Relaxed structures from a DFT study of a free-standing (11-20) film of 3 cation layers cut from α (corundum, R-3c) Ga2O3; indexed on a 5.0 × 5.0 × 13.4 Å cell, bare

They can include metastable forms, forms that only their symmetry keeps from distorting, and reference structures, such as a clean host or a free molecule. Many lattices were held, and may come from another functional. Learned potentials proposed many of the starting structures, and made any amorphous part.

A film (12 Ga and 18 O atoms), relaxed in r2SCAN+rVV10:
30
Lattice="5.3259 0 0 0.6492 7.2698 0 0 0 21" pbc="T T F"
O 3.149 5.448 7.014
O 0.792 0.716 7.281
O 4.861 2.914 7.28
Ga 4.437 4.603 7.967
Ga 1.864 6.296 7.967
Ga 4.405 1.113 8.055
Ga 1.247 2.518 8.057
O 1.187 4.372 8.644
O 5.111 6.529 8.642
O 2.826 1.816 8.854
O 0.162 1.815 9.642
O 3.841 4.345 9.797
O 2.457 6.556 9.797
Ga 1.939 4.667 10.392
Ga 4.359 6.235 10.39
Ga 1.614 1.031 10.611
Ga 4.033 2.599 10.607
O 3.516 0.709 11.203
O 2.132 2.921 11.203
O 5.811 5.451 11.358
O 3.147 5.449 12.146
O 0.862 0.736 12.359
O 4.786 2.894 12.355
Ga 4.726 4.747 12.942
Ga 1.569 6.152 12.945
Ga 4.11 0.969 13.033
Ga 1.538 2.662 13.034
O 1.112 4.351 13.72
O 5.182 6.549 13.719
O 2.825 1.817 13.986

A film (12 Ga and 18 O atoms), relaxed in r2SCAN+rVV10:
30
Lattice="5.3259 0 0 0.6492 7.2698 0 0 0 20.9" pbc="T T F"
O 0.981 0.111 7.047
O 3.237 4.53 7.024
O 0.329 2.833 7.188
Ga 2.102 3.148 7.698
Ga 4.987 1.068 7.865
Ga 2.574 6.132 7.895
Ga 4.857 4.403 8.011
O 4.587 6.462 8.264
O 3.285 1.946 8.455
O 1.323 4.597 8.731
O 0.22 1.501 9.633
O 3.995 4.283 9.775
O 2.535 6.497 9.862
Ga 4.427 6.33 10.166
Ga 4.045 2.471 10.322
Ga 1.928 4.791 10.579
Ga 1.546 0.932 10.736
O 3.438 0.765 11.039
O 1.979 2.979 11.125
O 5.753 5.761 11.268
O 4.651 2.666 12.17
O 2.689 5.316 12.445
O 1.387 0.801 12.637
Ga 1.117 2.861 12.889
Ga 3.399 1.13 13.006
Ga 0.986 6.195 13.036
Ga 3.872 4.114 13.202
O 5.644 4.43 13.713
O 2.737 2.733 13.876
O 4.993 7.151 13.854
